Relaxed structures from a DFT study of one Zr atom on free-standing pristine monolayer 1H-MoSe2

They can include metastable forms and reference structures, such as a clean host or a free molecule. Learned potentials proposed many of the starting structures, and made any amorphous part.

A slab (Mo27Se54Zr, net moment 2 μB), relaxed in r2SCAN+rVV10:
82
Lattice="14.8664 8.5831 0 -14.8664 8.5831 0 0 0 17" pbc="T T F"
Se 1.656 0.965 5.981
Se -6.608 3.818 5.976
Se -3.302 3.8 5.994
Se -0.004 3.801 5.993
Se 3.302 3.819 5.976
Se 6.614 3.822 5.974
Se -11.563 6.681 5.979
Se -8.255 6.679 5.966
Se -4.949 6.676 5.974
Se -1.653 6.665 5.987
Se 1.644 6.676 5.974
Se 4.949 6.679 5.966
Se 8.257 6.681 5.98
Se -9.908 9.544 5.971
Se -6.602 9.541 5.971
Se -3.297 9.541 5.988
Se -0.009 9.541 5.988
Se 3.296 9.541 5.972
Se 6.603 9.544 5.972
Se 9.905 9.548 5.983
Se -4.944 12.406 5.998
Se -1.653 12.408 6.013
Se 1.637 12.407 5.998
Se 4.946 12.405 5.974
Se 11.571 6.689 6.051
Se 13.214 9.493 6.071
Se -0.013 15.273 6.052
Mo 3.313 1.914 7.639
Mo -8.262 4.775 7.628
Mo -4.958 4.774 7.638
Mo 1.652 4.774 7.637
Mo 4.956 4.775 7.628
Mo 8.255 4.771 7.644
Mo -9.899 7.634 7.628
Mo -6.605 7.631 7.628
Mo -3.304 7.627 7.64
Mo -0.002 7.627 7.64
Mo 3.299 7.631 7.628
Mo 6.592 7.634 7.628
Mo -13.179 7.666 7.646
Mo 9.873 7.664 7.648
Mo -8.255 10.495 7.628
Mo -4.959 10.485 7.641
Mo 1.653 10.485 7.641
Mo 4.949 10.495 7.629
Mo 8.248 10.497 7.64
Mo 3.305 13.355 7.644
Mo 0.044 1.907 7.663
Mo -1.653 4.761 7.653
Mo -1.653 10.491 7.658
Mo 11.518 10.49 7.665
Mo -3.305 13.336 7.684
Mo -0.001 13.336 7.683
Mo -1.656 16.169 7.739
Se -6.618 3.826 9.292
Se -3.32 3.829 9.31
Se 0.014 3.829 9.309
Se 3.312 3.826 9.291
Se 6.6 3.816 9.291
Se -11.529 6.682 9.297
Se -8.253 6.679 9.286
Se -4.961 6.681 9.293
Se -1.653 6.676 9.301
Se 1.655 6.68 9.293
Se 4.947 6.679 9.286
Se 8.222 6.681 9.298
Se -9.897 9.541 9.289
Se -6.614 9.532 9.29
Se -3.31 9.528 9.303
Se 0.004 9.528 9.303
Se 3.308 9.532 9.291
Se 6.591 9.541 9.29
Se -13.178 9.552 9.326
Se 9.873 9.552 9.328
Se -4.983 12.374 9.312
Se -1.653 12.382 9.343
Se 1.676 12.374 9.312
Se 4.96 12.4 9.291
Se -1.652 1.005 9.376
Se 11.434 6.632 9.41
Se 0.123 15.218 9.407
Zr -1.657 16.118 11.034

A slab (Mo27Se54Zr, net moment 2 μB), relaxed in r2SCAN+rVV10:
82
Lattice="14.8664 8.5831 0 -14.8664 8.5831 0 0 0 17" pbc="T T F"
Se -6.623 3.823 6.184
Se -3.305 3.814 6.215
Se 3.303 3.814 6.215
Se 6.621 3.823 6.184
Se -1.651 6.65 6.194
Se 1.648 6.649 6.193
Se -8.284 6.687 6.193
Se -4.965 6.677 6.18
Se 4.963 6.677 6.179
Se 8.282 6.687 6.194
Se -9.911 9.537 6.214
Se -6.602 9.543 6.179
Se -3.301 9.529 6.179
Se -0.001 9.52 6.184
Se 3.3 9.528 6.179
Se 6.602 9.543 6.179
Se 9.912 9.537 6.216
Se -4.935 12.414 6.193
Se -1.652 12.399 6.215
Se 1.651 12.397 6.213
Se 4.933 12.413 6.193
Se -1.646 0.95 6.337
Se 1.651 0.955 6.328
Se -0.004 3.742 6.293
Se 11.624 6.714 6.293
Se -0.002 15.26 6.33
Se 3.238 15.295 6.291
Mo -8.271 4.775 7.848
Mo -4.977 4.781 7.847
Mo 4.975 4.781 7.847
Mo 8.269 4.775 7.849
Mo -6.613 7.635 7.839
Mo -3.307 7.624 7.84
Mo -0.001 7.617 7.849
Mo 3.305 7.622 7.839
Mo 6.61 7.634 7.839
Mo -8.238 10.501 7.847
Mo -4.949 10.492 7.839
Mo -1.654 10.467 7.847
Mo 1.652 10.466 7.847
Mo 4.948 10.491 7.839
Mo 8.237 10.502 7.847
Mo -3.365 1.944 7.904
Mo -1.672 4.778 7.885
Mo 1.666 4.776 7.883
Mo -9.897 7.64 7.882
Mo 9.893 7.641 7.885
Mo -11.501 10.524 7.904
Mo -3.303 13.334 7.883
Mo 0.003 13.28 7.903
Mo 3.301 13.331 7.882
Mo 0.006 1.844 7.987
Mo -13.273 7.665 7.981
Mo -1.597 16.239 7.988
Se -6.628 3.826 9.505
Se -0.001 3.843 9.549
Se 6.625 3.825 9.505
Se -3.351 3.877 9.538
Se 3.348 3.876 9.536
Se -11.543 6.664 9.546
Se -8.243 6.673 9.518
Se -4.967 6.69 9.498
Se -1.659 6.694 9.519
Se 1.657 6.692 9.518
Se 4.965 6.689 9.498
Se 8.24 6.672 9.519
Se -9.834 9.544 9.537
Se -6.591 9.539 9.498
Se -3.311 9.522 9.498
Se -0.001 9.515 9.505
Se 3.309 9.52 9.498
Se 6.59 9.539 9.498
Se 9.834 9.546 9.538
Se -1.682 12.328 9.536
Se 1.683 12.327 9.538
Se -4.968 12.384 9.518
Se 4.966 12.384 9.518
Se 11.536 6.661 9.55
Se -1.893 1.092 9.779
Se 1.881 1.089 9.765
Se -0.003 14.991 9.766
Zr 14.86 8.585 10.821

A slab (Mo27Se54Zr, net moment 2 μB), relaxed in r2SCAN+rVV10:
82
Lattice="14.8664 8.5831 0 -14.8664 8.5831 0 0 0 17" pbc="T T F"
Se -3.308 3.797 5.82
Se -0.008 3.798 5.802
Se 3.308 3.798 5.802
Se -8.26 6.651 5.823
Se -4.958 6.654 5.823
Se -1.658 6.654 5.821
Se 1.65 6.67 5.805
Se 4.959 6.654 5.82
Se 8.259 6.654 5.823
Se -13.216 9.506 5.803
Se -9.895 9.505 5.8
Se -6.606 9.515 5.822
Se -3.305 9.515 5.823
Se -0.003 9.515 5.824
Se 3.304 9.515 5.824
Se 6.606 9.515 5.823
Se 9.907 9.515 5.823
Se 13.196 9.505 5.801
Se -8.257 12.38 5.82
Se -4.955 12.376 5.823
Se -1.653 12.375 5.823
Se 1.651 12.374 5.824
Se 4.954 12.375 5.823
Se 8.257 12.376 5.823
Se -3.305 15.235 5.823
Se 0 15.232 5.821
Se 3.301 15.231 5.821
Mo -0.023 1.876 7.444
Mo 1.65 4.764 7.45
Mo -11.542 10.458 7.443
Mo -4.96 4.747 7.481
Mo -1.661 4.749 7.474
Mo 4.962 4.749 7.474
Mo -9.914 7.61 7.477
Mo -6.609 7.607 7.48
Mo -3.307 7.609 7.481
Mo -0.001 7.604 7.478
Mo 3.303 7.604 7.478
Mo 6.608 7.609 7.481
Mo 9.91 7.608 7.48
Mo -8.263 10.469 7.476
Mo -4.956 10.469 7.481
Mo -1.654 10.468 7.482
Mo 1.651 10.467 7.482
Mo 4.955 10.468 7.482
Mo 8.257 10.469 7.481
Mo 11.564 10.469 7.476
Mo -6.606 13.33 7.481
Mo -3.304 13.328 7.482
Mo -0.002 13.327 7.482
Mo 3.304 13.327 7.482
Mo 6.606 13.328 7.482
Mo -1.652 16.193 7.477
Mo 1.651 16.18 7.476
Se 1.651 0.966 9.123
Se -3.308 3.793 9.138
Se 0.029 3.773 9.132
Se 3.272 3.773 9.131
Se 1.651 6.65 9.139
Se -8.263 6.655 9.136
Se -4.959 6.654 9.139
Se -1.657 6.654 9.138
Se 4.958 6.654 9.138
Se 8.26 6.654 9.139
Se -9.914 9.517 9.139
Se -6.611 9.516 9.136
Se -3.306 9.515 9.14
Se -0.002 9.511 9.138
Se 3.303 9.511 9.137
Se 6.607 9.515 9.14
Se 9.912 9.516 9.136
Se 13.215 9.517 9.139
Se -8.257 12.376 9.138
Se -4.956 12.375 9.14
Se -1.654 12.374 9.14
Se 1.651 12.373 9.14
Se 4.955 12.374 9.14
Se 8.257 12.376 9.14
Se -3.302 15.238 9.137
Se -0.002 15.234 9.139
Se 3.304 15.234 9.139
Zr 1.659 2.772 11.2

A slab (Mo27Se54Zr), relaxed in r2SCAN+rVV10:
82
Lattice="14.8664 8.5831 0 -14.8664 8.5831 0 0 0 17" pbc="T T F"
Se 3.298 3.835 6.237
Se 6.61 3.822 6.215
Se -8.245 6.662 6.237
Se -4.936 6.654 6.22
Se -1.638 6.664 6.246
Se 4.945 6.704 6.22
Se 8.264 6.687 6.231
Se -9.912 9.537 6.24
Se -6.6 9.537 6.215
Se -3.293 9.536 6.231
Se 6.603 9.556 6.246
Se -4.933 12.411 6.248
Se 8.257 12.393 6.25
Se 1.63 0.99 6.342
Se -3.289 3.78 6.279
Se -0.012 3.786 6.298
Se 1.646 6.678 6.25
Se 9.933 9.545 6.28
Se 0.018 9.552 6.28
Se 3.28 9.568 6.279
Se 4.924 12.403 6.299
Se 3.324 15.223 6.342
Se 13.233 9.472 6.403
Se -1.614 12.432 6.36
Se 1.604 12.447 6.403
Se -3.256 15.275 6.36
Se 0.087 15.31 6.642
Mo 3.343 1.958 7.915
Mo -8.246 4.764 7.92
Mo -4.952 4.764 7.904
Mo -1.657 4.779 7.931
Mo 1.654 4.783 7.92
Mo 4.966 4.799 7.874
Mo 8.251 4.769 7.884
Mo -9.848 7.639 7.915
Mo -6.576 7.625 7.874
Mo -3.303 7.62 7.886
Mo 0 7.627 7.916
Mo 3.302 7.636 7.904
Mo 6.599 7.636 7.885
Mo 9.869 7.634 7.93
Mo -8.249 10.497 7.879
Mo -4.96 10.484 7.884
Mo -1.669 10.453 7.93
Mo 4.962 10.482 7.931
Mo 8.257 10.493 7.915
Mo -0.025 1.943 8.021
Mo 1.647 10.486 7.981
Mo 11.556 10.489 7.981
Mo -3.339 13.332 7.976
Mo 3.321 13.313 8.021
Mo 13.144 7.617 8.136
Mo -12.969 7.772 8.066
Mo -0.047 13.298 8.136
Se 6.604 3.821 9.533
Se -4.945 6.676 9.548
Se 4.96 6.685 9.547
Se -6.604 9.531 9.533
Se -6.595 3.816 9.572
Se -3.318 3.844 9.595
Se -0.008 3.895 9.615
Se 3.349 3.877 9.557
Se -8.183 6.684 9.557
Se -1.664 6.693 9.568
Se 1.659 6.687 9.572
Se 8.209 6.662 9.557
Se -3.341 9.501 9.557
Se -0.018 9.503 9.601
Se 3.321 9.511 9.595
Se 6.615 9.519 9.568
Se 9.872 9.539 9.601
Se -9.865 9.564 9.565
Se -5.017 12.363 9.574
Se 5.021 12.352 9.615
Se -1.688 0.997 9.703
Se 1.704 1.199 9.737
Se -11.325 6.6 9.737
Se 11.38 6.647 9.655
Se -1.769 12.255 9.655
Se 1.671 12.346 9.703
Se -0.628 14.897 10.185
Zr 1.415 16.077 10.785

A slab (Mo27Se54Zr), relaxed in r2SCAN+rVV10:
82
Lattice="14.8664 8.5831 0 -14.8664 8.5831 0 0 0 17" pbc="T T F"
Se -0.002 15.265 5.414
Se -1.663 0.998 5.497
Se 1.661 1.002 5.493
Se -11.527 6.657 5.49
Se 11.526 6.658 5.492
Se -1.644 12.398 5.528
Se 1.641 12.398 5.529
Se -6.609 3.819 5.598
Se -3.317 3.818 5.593
Se -0.002 3.838 5.573
Se 3.315 3.821 5.59
Se 6.606 3.819 5.596
Se -8.263 6.68 5.593
Se -4.962 6.68 5.605
Se -1.659 6.684 5.593
Se 1.656 6.685 5.593
Se 4.96 6.682 5.604
Se 8.26 6.681 5.592
Se -9.91 9.543 5.582
Se -6.613 9.534 5.596
Se -3.305 9.539 5.587
Se -0.001 9.538 5.579
Se 3.302 9.539 5.588
Se 6.611 9.535 5.597
Se 9.909 9.544 5.584
Se -4.964 12.388 5.575
Se 4.962 12.388 5.576
Mo -0.002 13.436 7.146
Mo -1.637 16.203 7.061
Mo 1.637 16.207 7.055
Mo -0.001 1.894 7.186
Mo -1.655 4.768 7.243
Mo 1.653 4.767 7.242
Mo -9.948 7.63 7.224
Mo -0.001 7.635 7.246
Mo 9.944 7.629 7.224
Mo -11.572 10.475 7.226
Mo -4.955 10.493 7.244
Mo -1.644 10.515 7.223
Mo 1.641 10.516 7.224
Mo 4.952 10.493 7.245
Mo 11.571 10.474 7.229
Mo -6.598 13.354 7.245
Mo -3.278 13.358 7.192
Mo 3.274 13.357 7.193
Mo 6.595 13.354 7.247
Mo -4.96 4.769 7.26
Mo 4.958 4.77 7.258
Mo -6.62 7.632 7.259
Mo -3.305 7.639 7.255
Mo 3.302 7.639 7.255
Mo 6.618 7.633 7.259
Mo -8.264 10.492 7.252
Mo 8.262 10.492 7.254
Se -3.179 15.247 8.844
Se 3.173 15.248 8.844
Se -3.299 3.797 8.899
Se -0.001 3.789 8.877
Se 3.298 3.798 8.897
Se 6.617 3.819 8.911
Se -8.301 6.681 8.9
Se -4.96 6.683 8.915
Se -1.651 6.677 8.906
Se 1.648 6.677 8.906
Se 4.958 6.683 8.914
Se 8.298 6.68 8.899
Se -13.269 9.47 8.867
Se -9.927 9.526 8.893
Se -6.607 9.545 8.911
Se 6.605 9.544 8.911
Se 9.925 9.524 8.894
Se 13.271 9.465 8.872
Se -3.287 9.566 8.9
Se -0.002 9.563 8.89
Se 3.284 9.565 8.901
Se -4.92 12.414 8.881
Se 4.917 12.414 8.882
Se 8.247 12.402 8.912
Se -1.598 12.484 8.857
Se 1.593 12.485 8.858
Zr 0.01 15.761 9.4
Se -0.018 14.823 11.586

A slab (Mo27Se54Zr, net moment 2 μB), relaxed in r2SCAN+rVV10:
82
Lattice="14.8664 8.5831 0 -14.8664 8.5831 0 0 0 17" pbc="T T F"
Se -11.511 6.671 5.527
Se 11.525 6.671 5.527
Se 0.007 15.284 5.46
Se -1.648 0.989 5.564
Se 1.663 0.989 5.564
Se -6.597 3.827 5.624
Se -3.303 3.821 5.626
Se 0.007 3.831 5.615
Se 3.318 3.821 5.626
Se 6.612 3.826 5.624
Se -8.246 6.689 5.619
Se -4.947 6.689 5.632
Se -1.646 6.688 5.627
Se 1.661 6.688 5.627
Se 4.961 6.689 5.631
Se 8.26 6.689 5.619
Se -6.601 9.544 5.623
Se 6.616 9.544 5.623
Se -9.901 9.552 5.614
Se -3.292 9.55 5.615
Se 0.007 9.551 5.61
Se 3.307 9.55 5.615
Se 9.916 9.553 5.614
Se -4.957 12.398 5.601
Se -1.626 12.418 5.563
Se 1.641 12.418 5.563
Se 4.972 12.399 5.601
Mo -1.655 16.168 7.12
Mo 1.67 16.168 7.12
Mo 0.007 1.902 7.242
Mo -3.277 13.376 7.223
Mo 3.291 13.376 7.223
Mo 0.008 13.471 7.181
Mo -8.258 4.78 7.272
Mo -4.949 4.779 7.288
Mo -1.645 4.772 7.28
Mo 1.659 4.772 7.28
Mo 4.964 4.779 7.287
Mo 8.273 4.78 7.272
Mo -9.925 7.636 7.257
Mo -6.604 7.641 7.285
Mo -3.292 7.649 7.284
Mo 0.007 7.647 7.278
Mo 3.307 7.649 7.284
Mo 6.619 7.641 7.285
Mo 9.94 7.636 7.256
Mo -11.553 10.481 7.267
Mo -8.252 10.499 7.28
Mo -4.944 10.503 7.271
Mo -1.634 10.531 7.253
Mo 1.649 10.531 7.253
Mo 4.958 10.503 7.271
Mo 8.267 10.499 7.28
Mo 11.567 10.481 7.268
Se -6.611 3.827 8.938
Se -3.295 3.808 8.933
Se 0.007 3.801 8.923
Se 3.31 3.808 8.933
Se 6.625 3.827 8.938
Se -8.279 6.687 8.929
Se -4.947 6.693 8.943
Se -1.641 6.689 8.938
Se 1.656 6.688 8.938
Se 4.962 6.693 8.943
Se 8.293 6.687 8.929
Se -13.238 9.479 8.912
Se -9.905 9.532 8.928
Se 9.92 9.532 8.928
Se 13.253 9.478 8.913
Se -6.594 9.553 8.938
Se -3.276 9.578 8.928
Se 0.007 9.579 8.921
Se 3.291 9.578 8.928
Se 6.608 9.553 8.937
Se -4.915 12.422 8.909
Se 4.93 12.422 8.909
Se -1.592 12.506 8.883
Se 1.607 12.505 8.883
Se -3.207 15.248 8.896
Se 3.22 15.247 8.896
Zr 0.01 15.852 9.45
Se 0.009 14.727 11.54

A slab (Mo27Se54Zr, net moment 2 μB), relaxed in r2SCAN+rVV10:
82
Lattice="14.8664 8.5831 0 -14.8664 8.5831 0 0 0 17" pbc="T T F"
Se -0.34 15.063 6.635
Se 3.284 4.069 6.722
Se -8.05 6.532 6.721
Se -3.291 3.782 6.845
Se 6.567 3.824 6.85
Se -4.9 6.625 6.839
Se 11.42 6.619 6.832
Se -1.655 6.671 6.834
Se 8.194 6.658 6.833
Se 1.61 6.754 6.837
Se 4.939 6.75 6.839
Se -9.897 9.546 6.843
Se -6.62 9.498 6.849
Se -3.352 9.49 6.832
Se -0.045 9.544 6.839
Se 6.601 9.537 6.834
Se 9.894 9.495 6.84
Se 3.281 9.564 6.844
Se -1.773 12.304 6.832
Se 8.306 12.323 6.837
Se -5.029 12.356 6.844
Se 1.647 1.058 6.859
Se -0.016 3.839 6.851
Se 13.169 9.49 6.852
Se 1.588 12.383 6.851
Se 4.968 12.373 6.85
Se 3.391 15.204 6.858
Mo -0.087 1.933 8.502
Mo 3.292 2.42 8.503
Mo -4.932 4.721 8.503
Mo -1.658 4.78 8.503
Mo 8.201 4.762 8.505
Mo 1.643 4.866 8.503
Mo 4.925 4.856 8.504
Mo -9.474 7.363 8.502
Mo -6.547 7.56 8.504
Mo -3.295 7.6 8.503
Mo 9.823 7.589 8.503
Mo 13.038 7.56 8.501
Mo -0.038 7.656 8.503
Mo 3.274 7.674 8.503
Mo 6.586 7.652 8.504
Mo -11.562 8.585 8.5
Mo -4.99 10.444 8.504
Mo -1.731 10.436 8.502
Mo 8.263 10.445 8.503
Mo -8.238 10.503 8.504
Mo 1.609 10.491 8.501
Mo 4.962 10.48 8.503
Mo 11.542 10.454 8.502
Mo -0.148 13.234 8.5
Mo -3.395 13.299 8.503
Mo 3.281 13.264 8.501
Mo 6.687 13.295 8.503
Zr 1.135 15.915 8.499
Se 1.647 1.056 10.144
Se 1.588 12.383 10.15
Se 3.389 15.205 10.143
Se -3.291 3.781 10.161
Se -0.016 3.838 10.155
Se 6.567 3.823 10.16
Se -4.9 6.625 10.169
Se 11.422 6.619 10.172
Se -1.655 6.671 10.173
Se 8.195 6.659 10.175
Se 1.61 6.755 10.169
Se 4.938 6.75 10.169
Se -9.899 9.543 10.162
Se -6.62 9.498 10.159
Se -3.351 9.491 10.174
Se -0.044 9.545 10.165
Se 6.601 9.538 10.173
Se 9.895 9.495 10.166
Se 13.17 9.489 10.151
Se 3.28 9.566 10.161
Se -1.771 12.305 10.171
Se 8.306 12.323 10.17
Se -5.027 12.356 10.163
Se 4.967 12.374 10.154
Se 3.283 4.068 10.285
Se -8.051 6.532 10.284
Se -0.338 15.064 10.365

A slab (Mo27Se54Zr, net moment 2 μB), relaxed in r2SCAN+rVV10:
82
Lattice="14.8664 8.5831 0 -14.8664 8.5831 0 0 0 17" pbc="T T F"
Se 1.675 1.012 5.525
Se -1.673 12.378 5.525
Se 0.026 15.263 5.458
Se -1.639 0.945 5.562
Se -6.591 3.827 5.626
Se -3.289 3.821 5.614
Se 0.01 3.839 5.6
Se 3.323 3.83 5.618
Se 6.617 3.827 5.621
Se -11.525 6.677 5.562
Se -8.245 6.695 5.624
Se -4.94 6.685 5.63
Se -1.64 6.69 5.621
Se 1.669 6.689 5.623
Se 4.973 6.687 5.631
Se 8.278 6.69 5.614
Se 11.595 6.698 5.563
Se -9.891 9.548 5.612
Se -6.594 9.545 5.623
Se -3.291 9.542 5.617
Se 0.017 9.544 5.612
Se 3.311 9.544 5.625
Se 6.622 9.546 5.626
Se 9.928 9.547 5.609
Se -4.955 12.407 5.6
Se 1.686 12.393 5.562
Se 4.974 12.406 5.614
Mo -13.243 7.678 7.117
Mo -0.038 13.381 7.118
Mo 0.016 1.895 7.222
Mo -3.268 13.373 7.222
Mo 3.304 13.37 7.241
Mo -1.542 16.171 7.181
Mo -3.269 1.895 7.252
Mo -8.251 4.783 7.279
Mo -4.935 4.772 7.283
Mo -1.638 4.775 7.27
Mo 1.664 4.774 7.271
Mo 4.969 4.775 7.284
Mo 8.277 4.782 7.27
Mo -6.593 7.642 7.286
Mo -3.286 7.644 7.284
Mo 0.013 7.642 7.279
Mo 3.317 7.64 7.287
Mo 6.631 7.639 7.283
Mo 9.956 7.635 7.252
Mo -9.913 7.653 7.266
Mo -11.563 10.485 7.255
Mo -8.247 10.503 7.279
Mo -4.937 10.507 7.27
Mo -1.631 10.522 7.254
Mo 1.647 10.51 7.266
Mo 4.964 10.505 7.279
Mo 8.279 10.498 7.278
Se -6.593 3.823 8.937
Se -3.273 3.794 8.928
Se 0.009 3.791 8.908
Se 3.305 3.802 8.928
Se 6.629 3.829 8.936
Se -8.26 6.695 8.932
Se -4.936 6.683 8.941
Se -1.636 6.679 8.936
Se 1.662 6.677 8.937
Se 4.976 6.685 8.942
Se 8.31 6.689 8.928
Se -13.265 9.48 8.894
Se 6.625 9.55 8.937
Se 9.952 9.533 8.921
Se 13.287 9.455 8.883
Se -9.911 9.554 8.927
Se -6.587 9.557 8.937
Se -3.275 9.571 8.928
Se 0.001 9.558 8.926
Se 3.303 9.558 8.932
Se -4.914 12.431 8.908
Se 4.949 12.421 8.921
Se -1.611 12.498 8.894
Se 1.621 12.471 8.912
Se -3.179 15.267 8.882
Se 3.243 15.278 8.91
Zr 0.519 14.982 9.448
Se -0.454 15.532 11.542
